Relaxed structures: amorphous SiO2/HfO2 with an oxide layer of 75% Ho and 25% B

Each slab has the added oxide between SiO2 below and HfO2 above. Learned potentials melted, quenched and relaxed it. DFT then relaxed only its middle, for up to 12 steps.

A slab (B2Hf24Ho6O108Si24), relaxed in r2SCAN:
164
Lattice="10.5 0 0 0 10.5 0 0 0 29" pbc="T T F"
O 1.267 0.123 5.294
O 0.49 7.967 5.398
O 6.557 0.323 5.488
O 2.345 2.781 5.466
O 9.202 10.196 5.535
O 3.813 0.568 5.606
O 9.549 5.747 5.786
Si 2.338 1.19 5.923
O 5.148 8.707 5.895
Si 0.176 9.542 5.866
O 1.743 5.409 5.951
O 7.135 4.186 6.112
O 4.388 4.452 6.179
Si 0.481 6.482 6.184
O 7.004 6.656 6.207
Si 5.132 10.328 6.151
Si 2.765 4.144 6.321
Si 7.849 10.387 6.419
Si 8.097 5.47 6.487
Si 6.256 7.944 6.826
Si 5.749 4.013 7.002
O 7.51 8.94 7.09
O 1.971 1.234 7.507
O 0.181 9.492 7.48
O 5.652 2.505 7.556
O 7.8 0.941 7.681
O 5.297 0.058 7.777
O 0.517 6.892 7.758
O 2.685 3.723 7.891
O 8.501 5.274 8.063
O 5.387 7.601 8.156
Si 6.307 1.23 8.328
O 5.978 4.854 8.393
Si 0.326 8.301 8.548
Si 2.272 2.344 8.636
Si 7.313 5.321 9.231
O 1.833 8.371 9.205
O 0.968 2.549 9.675
O 9.746 8.405 9.729
O 3.002 1.428 9.829
Si 5.581 7.719 9.757
O 6.314 1.282 9.905
O 6.872 6.712 10.012
O 4.142 7.189 10.282
O 5.972 9.203 10.351
O 7.883 4.431 10.462
Si 2.635 7.815 10.497
O 0.459 0.115 10.603
Si 1.535 1.351 10.69
O 8.35 10.355 10.669
Si 6.772 0.035 10.846
Si 9.744 9.578 10.884
O 1.668 6.609 11.107
O 2.893 9.079 11.427
Si 8.435 4.399 11.989
O 9.828 5.383 12.072
Si 1 5.638 12.21
O 6.533 0.717 12.312
O 1.925 1.416 12.258
O 9.721 8.844 12.33
O 8.467 2.824 12.394
O 1.673 4.239 12.479
O 6.311 8.216 12.859
Ho 3.293 10.34 12.963
O 7.531 5.213 13.07
Ho 8.26 7.345 13.122
Si 7.668 1.593 13.168
O 1.177 6.507 13.637
O 3.796 7.354 13.632
O 8.704 0.57 13.758
O 4.091 1.72 13.891
Ho 2.249 2.928 14.033
O 1.814 9.122 13.979
Si 5.315 7.871 14.055
Si 2.292 7.594 14.223
O 6.722 2.398 14.275
Ho 10.199 9.757 14.467
O 4.873 9.36 14.733
O 9.394 7.662 14.925
O 1.248 1.192 15.023
Si 5.237 2.135 14.95
O 6.094 6.875 15.02
Ho 6.692 4.83 15.159
O 4.845 3.606 15.486
O 1.784 4.15 15.812
Ho 0.131 5.787 15.767
O 2.175 7.337 15.792
O 8.695 4.476 15.868
B 4.869 10.044 15.931
O 5.335 0.831 15.962
O 9.832 0.659 16.237
B 0.55 1.26 16.194
O 4.214 9.555 17.043
O 1.192 1.747 17.355
O 4.061 5.904 17.449
O 6.779 2.611 17.539
O 6.875 5.871 17.54
Hf 2.91 4.247 17.558
O 9.449 6.055 17.632
O 6.957 9.37 17.55
O 3.773 2.379 17.677
O 1.499 5.945 17.665
Hf 2.838 7.576 17.742
O 9.43 9.211 17.655
O 1.742 9.386 17.698
Hf 8.391 0.562 17.863
O 9.243 2.417 17.857
Hf 8.236 4.149 17.91
Hf 2.92 0.596 17.997
Hf 8.205 7.647 17.993
Hf 5.506 5.896 19.037
Hf 5.511 2.47 19.055
O 4.45 7.794 19.053
Hf 5.684 9.429 19.108
Hf 0.261 2.396 19.172
O 4.44 4.197 19.217
Hf 0.259 5.92 19.23
Hf 0.323 9.31 19.164
O 4.478 0.555 19.278
O 1.726 3.968 19.322
O 9.731 0.545 19.376
O 9.683 4.21 19.427
O 7.027 0.648 19.52
O 9.628 7.631 19.541
O 1.76 0.691 19.626
O 6.94 4.192 19.591
O 1.732 7.605 19.565
O 6.955 7.646 19.577
O 0.601 2.388 21.242
O 5.847 2.393 21.247
O 0.592 5.892 21.246
O 5.844 5.888 21.233
O 0.594 9.382 21.248
O 5.847 9.383 21.241
O 3.125 2.386 21.441
O 8.373 2.39 21.436
O 3.118 5.887 21.434
O 8.371 5.89 21.445
O 3.122 9.385 21.436
O 8.373 9.391 21.449
Hf 2.01 0.636 21.727
Hf 7.26 0.64 21.731
Hf 2.008 4.137 21.725
Hf 7.257 4.14 21.726
Hf 2.004 7.637 21.73
Hf 7.259 7.639 21.726
Hf 4.593 2.387 22.83
Hf 9.844 2.389 22.825
Hf 4.595 5.886 22.817
Hf 9.842 5.889 22.833
Hf 4.593 9.384 22.823
Hf 9.845 9.388 22.835
O 0.638 0.639 23.198
O 5.886 0.636 23.199
O 0.637 4.14 23.198
O 5.887 4.144 23.198
O 0.636 7.639 23.208
O 5.886 7.633 23.194
O 3.447 0.635 23.254
O 8.698 0.645 23.259
O 3.446 4.138 23.251
O 8.696 4.137 23.255
O 3.446 7.637 23.25
O 8.695 7.64 23.26

A slab (B2Hf24Ho6O108Si24), relaxed in r2SCAN:
164
Lattice="10.5 0 0 0 10.5 0 0 0 29" pbc="T T F"
O 7.506 3.908 5.072
O 10.264 2.8 5.35
O 5.923 6.235 5.262
Si 6.281 4.722 5.833
Si 8.931 3.667 5.858
O 4.933 3.802 5.905
O 3.517 6.931 5.891
O 5.306 8.948 5.904
O 1.143 0.468 5.98
O 2.437 2.69 5.986
Si 5.055 7.336 6.128
O 4.754 1.205 6.197
O 9.44 5.187 6.168
Si 0.943 2.064 6.265
O 1.452 8.335 6.386
Si 3.985 2.627 6.535
O 1.377 5.684 6.711
Si 2.263 7.018 6.894
Si 4.836 10.209 6.862
Si 1.723 9.815 6.965
O 8.547 2.899 7.241
O 6.855 5.044 7.323
O 3.308 9.922 7.29
Si 10.419 5.594 7.389
O 5.298 7.05 7.715
O 0.447 2.175 7.835
O 3.798 2.827 8.139
O 10.167 6.987 8.166
O 5.816 10.239 8.168
Si 6.586 6.3 8.307
Si 9.658 3 8.42
O 7.691 7.498 8.372
O 1.031 9.946 8.386
O 2.628 7.058 8.474
O 10.247 4.505 8.572
Si 9.065 7.463 9.245
Si 4.225 2.342 9.628
Si 5.121 10.072 9.682
O 3.963 0.733 9.78
O 9.219 2.32 9.845
O 6.414 5.815 9.835
O 9.607 8.876 9.835
Si 2.994 7.732 9.896
O 4.313 8.659 9.876
Si 0.584 9.558 9.861
O 5.74 2.653 10.005
O 8.86 6.409 10.458
O 1.714 8.579 10.49
O 3.168 3.067 10.633
O 0.45 0.427 10.736
O 3.163 6.423 10.827
O 6.263 10.31 10.772
Si 10.259 1.833 11.045
Si 7.403 6.065 11.134
Ho 7.014 1.678 11.312
O 0.757 2.998 11.443
O 7.451 4.574 11.902
Si 2.29 3.102 11.958
O 4.862 4.627 11.955
Si 3.608 5.627 12.116
O 6.937 7.195 12.137
O 9.195 1.71 12.264
O 2.406 4.601 12.69
Si 6.16 4.263 12.853
O 2.642 1.987 13.043
O 6.117 2.678 13.196
O 4.076 6.64 13.25
O 7.325 0.511 13.41
O 9.558 9.85 13.45
Si 8.92 0.779 13.602
Ho 7.556 8.527 13.725
O 9.295 7.374 14.091
O 6.168 5.181 14.192
O 1.667 6.856 14.195
Ho 0.684 8.7 14.411
Si 4.876 6.113 14.562
Si 2.449 1.606 14.655
O 5.44 9.807 14.678
O 1.665 0.233 14.762
Hf 5.955 1.321 14.891
O 9.235 1.651 14.944
Hf 1.771 5.179 15.021
O 5.481 7.511 15.055
O 3.99 1.688 15.287
B 4.854 8.748 15.276
O 1.826 2.971 15.362
O 3.869 5.192 15.414
O 10.467 4.88 15.665
Ho 9.12 6.597 15.997
O 7.643 8.286 15.958
O 7.498 0.544 16.126
B 8.541 1.43 16.137
O 3.812 8.76 16.14
O 6.267 2.872 16.161
O 0.235 8.034 16.399
Ho 3.971 3.432 16.913
O 8.874 2.2 17.217
Ho 0.43 3.38 17.31
O 2.055 4.997 17.344
O 5.644 5.084 17.628
Hf 7.337 9.184 17.613
O 8.792 4.835 17.714
O 5.538 10.372 17.723
O 9.182 10.155 17.822
Hf 7.063 3.612 17.89
O 2.432 2.245 17.977
O 1.988 9.768 18.047
Hf 3.968 9.036 18.075
Hf 0.153 8.797 18.195
O 8.696 7.646 18.334
O 5.838 7.953 18.457
O 5.189 2.692 18.558
O 3.46 7.276 18.928
O 0.211 2.081 19.171
Hf 2.059 5.811 19.199
Hf 5.351 6.154 19.238
Hf 1.902 0.904 19.281
Hf 9.06 1.032 19.31
Hf 9.157 5.971 19.328
O 0.515 7.169 19.252
Hf 5.708 1.024 19.384
O 7.46 2.265 19.404
O 0.305 4.745 19.723
O 3.847 10.452 19.749
O 3.782 4.886 19.812
O 7.225 5.164 19.765
O 7.329 10.192 19.755
O 0.222 10.138 19.871
O 2.037 6.115 21.435
O 5.535 6.119 21.434
O 9.041 6.116 21.438
O 2.038 0.868 21.451
O 5.539 0.872 21.451
O 9.039 0.867 21.452
O 2.038 3.586 21.635
O 5.54 3.591 21.638
O 9.042 3.586 21.633
O 2.037 8.841 21.642
O 5.54 8.844 21.645
O 9.038 8.84 21.642
Hf 0.29 4.703 21.917
Hf 3.788 4.702 21.916
Hf 7.292 4.702 21.914
Hf 0.288 9.955 21.933
Hf 3.788 9.955 21.933
Hf 7.29 9.956 21.935
Hf 2.039 2.118 23.033
Hf 5.54 2.12 23.032
Hf 9.041 2.12 23.032
Hf 2.037 7.362 23.024
Hf 5.538 7.362 23.024
Hf 9.038 7.364 23.025
O 0.292 0.821 23.409
O 3.79 0.82 23.408
O 7.29 0.823 23.41
O 3.788 3.263 23.449
O 7.292 3.265 23.448
O 0.291 6.066 23.393
O 3.787 6.065 23.392
O 7.287 6.068 23.388
O 0.289 3.265 23.451
O 0.286 8.508 23.455
O 3.787 8.506 23.453
O 7.289 8.508 23.457

A slab (B2Hf24Ho6O108Si24), relaxed in r2SCAN:
164
Lattice="10.5 0 0 0 10.5 0 0 0 29" pbc="T T F"
O 0.204 5.249 5.211
O 2.096 7.242 5.344
O 9.776 2.42 5.466
O 7.37 8.236 5.549
O 7.091 1.838 5.612
O 10 7.893 5.567
O 4.869 7.239 5.68
O 8.949 10.359 5.675
Si 0.604 6.722 5.832
Si 10.411 3.842 6.048
Si 8.625 1.405 6.098
Si 8.78 8.806 6.148
O 4.255 3.054 6.216
Si 3.409 7.758 6.189
O 3.461 9.398 6.214
Si 6.324 7.329 6.402
Si 5.748 2.313 6.499
O 1.421 3.504 6.631
O 7.015 5.874 6.591
O 5.224 0.851 7.02
O 9.135 4.276 6.961
Si 2.862 2.906 7.138
Si 3.783 0.12 7.245
O 2.651 1.291 7.207
O 6.499 3.457 7.371
Si 7.624 4.631 7.415
O 0.657 6.54 7.449
O 8.755 1.414 7.741
O 3.221 7.095 7.667
O 8.639 8.682 7.797
O 6.136 8.044 7.866
Si 1.826 6.92 8.491
O 3.176 3.6 8.596
O 3.758 9.966 8.706
Si 7.291 8.768 8.756
O 7.843 4.937 8.979
O 7.026 10.352 9.004
Si 8.143 1.054 9.174
O 1.73 5.592 9.444
O 1.825 8.265 9.448
Si 2.105 4.045 9.741
O 7.425 2.362 9.755
O 0.873 2.923 9.885
Si 2.675 9.624 9.888
O 1.609 0.345 10.008
O 9.536 0.746 9.957
O 7.691 7.99 10.102
Si 7.643 3.909 10.244
Si 0.453 1.385 10.439
O 8.89 4.047 11.205
O 2.676 4.11 11.234
O 6.29 4.144 11.167
O 3.444 9.545 11.317
Si 7.759 8.376 11.673
O 7.586 10.002 11.697
O 0.242 1.516 12.037
O 9.234 8.154 12.413
Ho 10.482 3.823 12.468
O 6.715 7.529 12.48
O 6.88 1.912 12.609
Si 6.08 3.302 12.55
O 4.501 3.054 12.768
Si 3.211 4.031 12.768
Si 3.942 9.615 12.897
Si 6.931 0.318 12.978
O 5.408 10.291 13.078
O 0.056 5.857 13.191
O 3.563 5.481 13.364
Ho 10.03 10.326 13.352
O 1.969 3.382 13.546
O 3.931 8.108 13.457
Si 9.975 7.265 13.623
Ho 5.505 6.404 13.693
O 2.935 0.081 13.761
O 6.609 4.267 13.774
O 0.649 8.305 14.017
O 8.067 0.098 14.081
O 9.665 3.372 14.507
Ho 2.484 7.086 14.838
O 0.664 0.721 14.876
O 8.963 7.172 14.942
Si 2.162 0.179 15.208
Hf 7.894 3.65 15.307
Ho 1.146 3.192 15.474
O 4.647 6.733 15.647
O 7.052 2.075 15.915
O 1.761 5.247 15.949
O 7.411 5.64 15.914
O 2.377 9.218 15.902
B 8.295 6.727 16.026
O 6.322 8.421 16.076
O 2.563 1.409 16.265
B 5.509 7.406 16.416
O 8.367 7.178 17.348
O 8.377 3.729 17.469
O 8.357 0.105 17.696
O 0.532 3.409 17.683
O 3.084 6.989 17.747
O 5.816 0.158 17.778
O 0.496 6.987 17.801
O 5.741 6.962 17.771
Hf 7.123 1.833 17.903
O 3.032 3.597 17.894
O 5.869 3.666 17.882
Ho 1.769 8.747 17.943
Hf 7.132 9.03 17.908
O 0.709 0.202 17.95
Hf 1.912 5.371 17.994
Hf 7.085 5.292 18.113
Hf 1.87 1.885 18.199
Hf 9.731 0.088 19.297
Hf 4.473 3.603 19.331
Hf 9.747 3.614 19.27
Hf 4.382 7.091 19.34
Hf 9.766 7.118 19.33
O 3.447 9.011 19.291
Hf 4.699 0.07 19.424
O 3.411 1.626 19.41
O 8.626 1.918 19.375
O 8.579 5.389 19.442
O 8.598 8.778 19.37
O 3.366 5.357 19.617
O 0.623 5.261 19.735
O 5.968 8.832 19.711
O 0.619 1.944 19.838
O 5.921 1.867 19.775
O 5.878 5.399 19.785
O 0.553 8.814 19.825
O 9.984 0.1 21.449
O 9.984 3.598 21.447
O 4.734 7.098 21.448
O 9.983 7.104 21.448
O 4.733 0.099 21.45
O 4.733 3.599 21.452
O 2.012 0.103 21.643
O 7.262 0.096 21.649
O 2.012 3.602 21.645
O 7.26 3.595 21.645
O 2.011 7.104 21.641
O 7.261 7.1 21.647
Hf 6.146 1.846 21.935
Hf 0.898 1.852 21.932
Hf 6.147 5.347 21.934
Hf 0.897 5.353 21.929
Hf 6.147 8.848 21.935
Hf 0.894 8.853 21.93
Hf 3.481 0.1 23.035
Hf 8.735 0.098 23.037
Hf 3.483 3.601 23.037
Hf 8.734 3.597 23.032
Hf 3.481 7.101 23.032
Hf 8.734 7.1 23.035
O 4.778 1.848 23.409
O 10.029 1.851 23.405
O 4.78 5.352 23.408
O 10.03 5.353 23.402
O 4.772 8.848 23.402
O 10.025 8.853 23.404
O 7.587 1.849 23.462
O 2.336 1.852 23.461
O 7.589 5.347 23.457
O 2.337 5.353 23.456
O 7.582 8.849 23.468
O 2.33 8.852 23.46

A slab (B2Hf24Ho6O108Si24), relaxed in r2SCAN:
164
Lattice="10.5 0 0 0 10.5 0 0 0 29" pbc="T T F"
O 7.592 0.254 5.218
O 5.003 0.852 5.209
O 8.409 8.034 5.223
O 10.147 10.115 5.444
O 2.281 0.068 5.495
O 7.334 5.437 5.596
O 4.732 4.597 5.658
Si 8.635 9.6 5.746
O 6.743 2.852 5.764
Si 6.46 1.243 5.879
O 2.041 4.934 5.932
Si 3.574 0.929 6.007
O 3.147 2.494 5.962
O 9.927 5.965 6.029
Si 8.407 6.592 6.054
Si 6.264 4.363 6.214
Si 3.355 4.049 6.347
Si 0.918 10.482 6.393
Si 0.693 5.272 6.8
O 0.814 1.424 7.115
O 8.428 9.501 7.355
O 3.861 0.274 7.483
O 6.341 0.931 7.471
O 0.218 3.897 7.464
O 7.872 6.981 7.546
O 0.94 9.397 7.597
O 5.873 8.886 7.662
O 6.105 4.55 7.845
O 3.555 4.084 7.972
O 1.153 6.205 8.027
Si 2.335 8.528 8.045
Si 7.405 8.448 8.051
Si 5.293 10.36 8.123
Si 0.314 2.493 8.206
O 9.287 2.164 8.599
Si 4.897 4.13 8.886
O 1.36 2.707 9.423
Si 1.063 6.643 9.572
O 2.003 7.959 9.59
O 7.667 8.193 9.661
O 5.28 10.41 9.72
O 4.936 2.784 9.788
O 4.707 5.345 9.932
O 10.109 7.154 9.971
O 8.192 5.469 10.081
Ho 8.509 3.414 10.155
O 1.557 5.325 10.392
Si 8.544 7.005 10.401
Si 1.355 3.73 10.678
Si 5.588 0.098 11.309
Si 4.242 2.75 11.301
O 7.121 0.781 11.407
O 10.417 3.584 11.429
O 2.667 3.19 11.507
Si 4.923 5.498 11.533
O 4.536 1.275 11.837
O 6.226 6.312 11.896
O 8.625 7.306 12.017
O 4.994 3.936 12.104
O 7.824 3.127 12.213
O 5.385 9.313 12.198
O 3.703 6.226 12.358
Si 7.655 1.597 12.722
O 9.554 9.474 13.118
O 9.299 1.533 13.239
Ho 5.408 7.574 13.386
Si 8.794 8.05 13.416
Ho 9.601 3.89 13.512
O 0.668 5.489 13.588
O 6.848 1.067 13.981
Si 9.847 0.228 14.055
Ho 2.912 5.183 14.082
O 0.981 0.416 14.227
B 0.585 6.724 14.173
O 7.407 8.295 14.23
O 5.139 5.436 14.429
O 9.824 7.26 14.423
O 1.489 3.233 14.498
O 1.776 7.306 14.552
O 4.687 2.936 14.678
O 7.472 4.004 14.728
Si 5.85 4.126 14.948
O 3.149 1.135 15.101
Si 1.613 1.725 15.058
O 4.674 8.969 15.104
B 4.407 1.74 15.284
O 9.121 0.143 15.489
Ho 2.457 9.164 15.535
Ho 6.837 10.062 15.493
O 9.757 4.071 15.748
O 4.255 7.647 15.781
O 5.249 1.101 16.131
O 0.761 1.702 16.438
O 2.978 4.823 16.473
O 5.994 4.139 16.582
Hf 8.084 4.133 16.759
Hf 0.973 4.336 16.767
O 0.49 6.154 17.088
O 0.659 9.236 17.117
Hf 9.85 0.527 17.493
O 8.356 2.155 17.452
O 8.163 6.078 17.472
O 3.182 2.287 17.621
O 8.59 9.336 17.589
O 5.91 9.498 17.569
O 3.295 9.574 17.57
Hf 4.289 4.126 17.879
Hf 9.921 7.62 17.87
Hf 4.629 7.892 18.027
Hf 4.633 0.752 18.12
O 5.229 5.897 18.317
O 5.539 2.617 18.508
O 0.611 3.597 18.515
O 0.783 0.668 18.965
Hf 1.981 2.359 19.24
Hf 7.112 6.102 19.217
Hf 1.872 9.351 19.151
Hf 7.316 9.42 19.201
Hf 7.318 2.183 19.261
O 7.842 4.161 19.281
O 0.552 7.959 19.38
O 6.087 0.513 19.529
O 3.33 7.872 19.506
O 6.055 7.865 19.479
O 8.657 0.597 19.588
O 3.341 3.979 19.646
O 8.534 7.582 19.597
O 3.293 0.635 19.685
O 2.148 2.391 21.307
O 7.396 2.394 21.318
O 2.145 5.895 21.311
O 7.392 5.897 21.324
O 2.143 9.386 21.307
O 7.391 9.39 21.32
O 4.676 2.39 21.508
O 9.924 2.392 21.512
O 4.675 5.89 21.505
O 9.921 5.892 21.512
O 4.672 9.388 21.513
O 9.919 9.387 21.516
Hf 3.563 0.639 21.79
Hf 8.811 0.64 21.802
Hf 3.561 4.14 21.79
Hf 8.809 4.141 21.805
Hf 3.558 7.638 21.793
Hf 8.805 7.64 21.806
Hf 0.901 2.388 22.895
Hf 6.146 2.389 22.902
Hf 0.896 5.889 22.898
Hf 6.14 5.889 22.905
Hf 0.899 9.386 22.897
Hf 6.144 9.388 22.905
O 2.194 0.636 23.261
O 4.999 0.641 23.324
O 7.441 0.641 23.273
O 10.254 0.64 23.325
O 2.194 4.135 23.264
O 4.998 4.142 23.322
O 7.441 4.137 23.279
O 10.253 4.142 23.326
O 2.194 7.642 23.271
O 4.997 7.636 23.324
O 7.441 7.644 23.285
O 10.252 7.637 23.329

A slab (B2Hf24Ho6O108Si24), relaxed in r2SCAN:
164
Lattice="10.5 0 0 0 10.5 0 0 0 29" pbc="T T F"
O 1.678 7.81 5.375
O 2.26 10.498 5.608
O 1.025 2.388 5.818
O 9.948 6.637 5.84
O 1.518 5.007 5.873
O 4.038 8.484 6.027
O 7.526 5.428 6.146
Si 2.509 8.99 6.133
Si 1.042 6.544 6.157
Si 2.102 1.363 6.483
O 3.497 2.172 6.473
O 5.747 3.474 6.548
O 5.216 6.1 6.508
O 5.687 0.768 6.633
Si 0.705 3.779 6.593
O 9.637 4.157 6.566
Si 9.001 5.64 6.695
Si 6.244 4.941 6.994
Si 4.938 7.596 7.036
Si 4.978 2.168 7.087
O 6.199 8.6 7.308
O 2.074 9.091 7.686
O 1.365 6.654 7.756
Si 6.011 10.142 7.774
O 1.629 1.094 8.032
O 0.963 3.523 8.195
O 8.922 6.267 8.186
O 7.383 0.137 8.442
O 4.189 7.248 8.404
O 9.574 1.588 8.491
O 6.573 4.87 8.601
O 4.911 2.234 8.73
Si 1.471 7.997 8.681
Si 0.591 2.062 8.835
O 4.709 10.22 8.8
O 10.448 8.305 9.108
Si 8.236 1.189 9.31
Si 6.054 3.391 9.427
Si 9.327 7.171 9.48
O 7.426 2.531 9.574
O 8.05 8.128 9.948
Si 3.77 7.145 9.979
O 2.215 7.712 10.076
O 0.88 2.146 10.394
Si 4.828 9.944 10.394
O 8.66 0.278 10.605
O 10.023 6.304 10.634
O 3.651 5.831 10.818
O 4.53 8.355 10.805
O 5.534 3.714 10.862
Si 7.898 9.389 10.963
O 3.814 0.426 11.127
O 6.314 9.91 11.115
Si 1.071 2.725 11.887
Ho 1.161 6.212 11.927
O 1.924 4.111 12.003
Ho 4.244 4.324 12.329
O 10.081 3.132 12.39
O 8.313 8.808 12.412
O 1.858 1.513 12.642
Si 3.349 0.861 12.66
O 5.678 6.154 12.917
O 4.374 2.022 13.138
O 7.991 4.764 13.211
Ho 5.085 8.32 13.151
O 2.854 7.238 13.309
O 0.323 9.254 13.3
Si 9.509 8.39 13.442
Si 8.952 3.477 13.495
O 9.992 6.826 13.483
O 3.521 9.973 13.49
O 8.058 2.22 13.795
Si 6.615 5.292 13.945
O 5.681 3.967 14.316
B 3.496 6.567 14.326
O 6.325 9.69 14.344
Ho 6.182 1.585 14.411
O 3.371 5.23 14.449
Ho 1.857 8.979 14.743
O 9.863 4.078 14.786
O 8.725 8.511 14.94
O 4.368 7.358 15.087
O 7.064 6.205 15.208
O 1.922 3.204 15.481
Si 7.454 9.443 15.506
Ho 9.349 6.295 15.627
O 1.615 0.178 15.813
Hf 3.885 3.825 15.828
O 7.928 0.436 15.882
Si 0.382 3.35 15.896
O 0.964 7.128 15.895
O 4.831 2.021 16.114
O 10.222 1.984 16.407
O 6.794 8.641 16.783
Hf 5.46 6.924 16.947
O 5.368 4.849 16.987
O 0.144 4.527 17.084
O 2.879 4.74 17.355
O 3.356 7.272 17.505
Hf 1.339 0.764 17.606
Hf 1.552 6.316 17.597
O 10.071 10.03 17.569
O 3.312 10.134 17.603
Hf 8.673 1.142 17.718
O 7.263 6.181 17.859
O 9.668 6.848 17.896
O 6.633 0.594 17.993
Hf 4.673 1.151 17.955
O 2.795 2.155 18.244
O 8.116 3.102 18.252
B 8.41 6.618 18.639
O 10.432 2.022 18.833
Hf 6.553 4.391 18.771
O 5.266 7.937 18.769
O 5.147 2.856 18.913
Hf 10.039 3.878 19.031
Hf 3.278 8.766 19.011
Hf 6.699 9.319 19.047
Hf 3.324 3.909 19.125
O 1.416 7.724 19.062
Hf 10.153 8.807 19.113
O 8.227 7.86 19.348
O 1.377 4.895 19.465
O 8.505 5.337 19.549
O 1.418 10.194 19.467
O 8.515 10.415 19.515
O 4.843 5.242 19.599
O 4.861 10.308 19.602
O 3.158 3.939 21.194
O 6.66 3.939 21.195
O 10.16 3.941 21.197
O 3.16 9.189 21.182
O 6.657 9.192 21.183
O 10.16 9.195 21.181
O 3.159 1.216 21.377
O 6.659 1.216 21.381
O 10.159 1.22 21.379
O 3.16 6.463 21.388
O 6.66 6.464 21.387
O 10.16 6.466 21.377
Hf 1.408 0.101 21.665
Hf 4.908 0.1 21.663
Hf 8.409 0.102 21.664
Hf 1.409 5.349 21.677
Hf 4.909 5.349 21.679
Hf 8.41 5.348 21.679
Hf 3.159 2.682 22.773
Hf 6.659 2.681 22.775
Hf 10.16 2.682 22.777
Hf 3.16 7.938 22.77
Hf 6.66 7.938 22.769
Hf 10.16 7.936 22.764
O 1.41 3.975 23.149
O 4.908 3.975 23.148
O 1.408 9.227 23.135
O 4.907 9.229 23.136
O 8.406 9.228 23.133
O 1.409 1.532 23.195
O 4.908 1.533 23.193
O 8.409 1.533 23.197
O 8.408 3.975 23.151
O 1.405 6.788 23.199
O 4.91 6.788 23.202
O 8.413 6.789 23.199

A slab (B2Hf24Ho6O108Si24), relaxed in r2SCAN:
164
Lattice="10.5 0 0 0 10.5 0 0 0 29" pbc="T T F"
O 0.426 2.668 5.098
O 3.056 2.138 5.221
O 5.72 2.302 5.163
O 8.345 2.953 5.251
O 6.562 4.777 5.729
Si 6.883 3.196 5.859
Si 4.426 1.811 6.011
Si 9.728 3.36 5.959
Si 1.737 2.535 6.054
O 10.031 4.957 6.084
O 4.343 6.039 6.053
O 3.531 8.483 6.132
O 1.696 6.511 6.232
O 4.562 0.267 6.388
Si 3.181 6.99 6.633
O 1.871 3.975 6.823
Si 5.746 5.693 6.778
Si 0.891 5.282 6.924
O 1.403 1.349 7.13
O 6.633 6.939 7.266
Si 4.098 9.515 7.254
O 4.299 2.592 7.434
O 6.863 2.815 7.453
O 9.836 2.84 7.513
O 9.449 0.381 7.988
Si 0.095 1.511 8.086
O 5.412 4.876 8.139
O 5.341 8.984 8.143
Si 5.512 3.273 8.253
O 3.284 7.019 8.268
O 7.892 8.933 8.315
O 2.936 9.624 8.406
O 0.522 5.616 8.462
Si 6.588 8.017 8.47
Si 8.35 10.239 9.094
Si 2.845 8.225 9.285
O 6.998 0.588 9.531
O 0.551 1.915 9.573
O 1.328 7.885 9.738
O 5.754 2.857 9.781
Si 0.566 6.44 9.845
O 6.901 7.44 9.957
O 9.519 6.788 10.129
O 3.873 8.203 10.517
O 8.87 9.447 10.485
Si 6.045 1.464 10.564
Si 8.357 7.778 10.673
O 1.382 5.555 10.943
O 4.525 1.215 11.188
Si 0.304 1.936 11.159
O 9.238 1.766 11.468
O 1.04 0.579 11.647
O 3.194 3.528 11.569
O 6.85 1.489 11.938
O 0.719 3.265 11.967
Si 1.873 4.415 11.996
Si 4.029 8.356 12.12
O 8.293 7.723 12.231
Si 3.915 2.265 12.321
O 5.569 8.784 12.441
Si 8.146 2.176 12.623
O 2.871 9.389 12.564
Si 1.906 0.1 12.934
O 3.722 6.968 12.863
O 7.902 3.679 13.03
Ho 9.154 9.461 13.028
O 2.853 1.402 13.299
O 4.914 2.795 13.464
O 2.113 5.055 13.463
B 5.97 9.427 13.607
O 8.492 1.202 13.897
O 0.779 10.079 13.963
Ho 6.309 4.556 14.223
Si 3.15 6.162 14.18
O 10.023 7.699 14.199
O 7.243 9.26 14.153
O 5.068 10.207 14.215
O 4.42 5.444 14.86
O 7.727 6.263 15.06
Ho 4.589 1.375 15.235
Si 9.281 6.629 15.163
O 2.328 7.119 15.205
O 6.464 2.957 15.641
Ho 1.048 8.747 15.675
Hf 8.054 1.777 15.838
O 10.075 5.308 15.83
O 9.697 2.937 16.036
O 2.716 0.19 16.132
Ho 7.667 8.958 16.295
O 9.218 0.028 16.392
O 6.382 0.438 16.437
B 10.212 4.072 16.466
O 9.551 7.599 16.533
O 0.31 4.235 17.745
O 7.574 7.279 17.899
O 0.849 9.522 17.942
Hf 2.631 0.294 18.038
O 7.977 1.841 17.991
O 4.132 7.084 18.005
O 4.199 4.476 18.069
O 7.934 4.667 18.078
Hf 9.419 6.116 18.081
O 4.462 9.717 18.145
Ho 5.991 5.811 18.172
O 0.924 6.793 18.154
O 4.09 1.729 18.329
Hf 9.671 0.501 18.409
Hf 2.672 5.867 18.449
O 7.775 9.829 18.385
Hf 6.038 0.554 18.453
O 1.089 1.605 18.534
Hf 7.861 3.259 19.541
Hf 0.584 3.253 19.609
Hf 4.448 3.264 19.607
Hf 0.836 8.326 19.629
Hf 4.304 8.374 19.64
O 9.47 7.298 19.703
Hf 7.665 8.335 19.697
O 6.149 2.08 19.773
O 9.507 2.029 19.88
O 5.981 7.228 19.889
O 2.462 4.269 19.953
O 6.049 4.529 20.033
O 2.595 7.123 20.017
O 2.529 9.73 20.006
O 9.587 4.594 20.064
O 6.01 9.778 20.143
O 9.727 9.79 20.058
O 0.798 3.366 21.749
O 4.3 3.366 21.746
O 7.808 3.364 21.749
O 0.797 8.617 21.738
O 4.299 8.618 21.739
O 7.803 8.613 21.741
O 0.797 0.644 21.933
O 4.302 0.644 21.935
O 7.801 0.641 21.93
O 0.796 5.891 21.941
O 4.297 5.891 21.942
O 7.8 5.89 21.942
Hf 2.545 4.777 22.232
Hf 6.048 4.779 22.233
Hf 9.548 4.773 22.236
Hf 2.547 10.03 22.219
Hf 6.05 10.027 22.223
Hf 9.549 10.024 22.219
Hf 0.797 2.109 23.328
Hf 4.301 2.113 23.328
Hf 7.801 2.106 23.328
Hf 0.796 7.365 23.325
Hf 4.296 7.366 23.325
Hf 7.799 7.363 23.328
O 2.548 0.963 23.748
O 9.547 0.958 23.749
O 2.55 3.404 23.703
O 6.048 3.405 23.703
O 9.549 3.401 23.711
O 2.545 8.657 23.691
O 6.044 8.659 23.697
O 9.548 8.656 23.697
O 6.053 0.962 23.751
O 2.545 6.216 23.756
O 6.048 6.218 23.755
O 9.546 6.214 23.758
